Relaxed structures from a DFT study of the gas-phase ligand exchange SiHCl3 + AlH3 → SiH2Cl2 + AlH2Cl

They can include metastable forms and fragments. Learned potentials proposed many of the starting structures.

The products' complex (1 Al, 3 Cl, 4 H and 1 Si atoms, singlet), relaxed in ωB97X-D3(BJ):
9
pbc="F F F"
Cl -0.414 1.524 -1.555
Si 0.444 0.494 1.4
H -0.303 1.75 1.504
Cl -0.884 -0.985 0.712
Cl 0.985 -0.12 3.263
Al -0.503 -0.608 -1.728
H -1.848 -1.22 -2.274
H 0.911 -1.3 -1.837
H 1.612 0.465 0.513
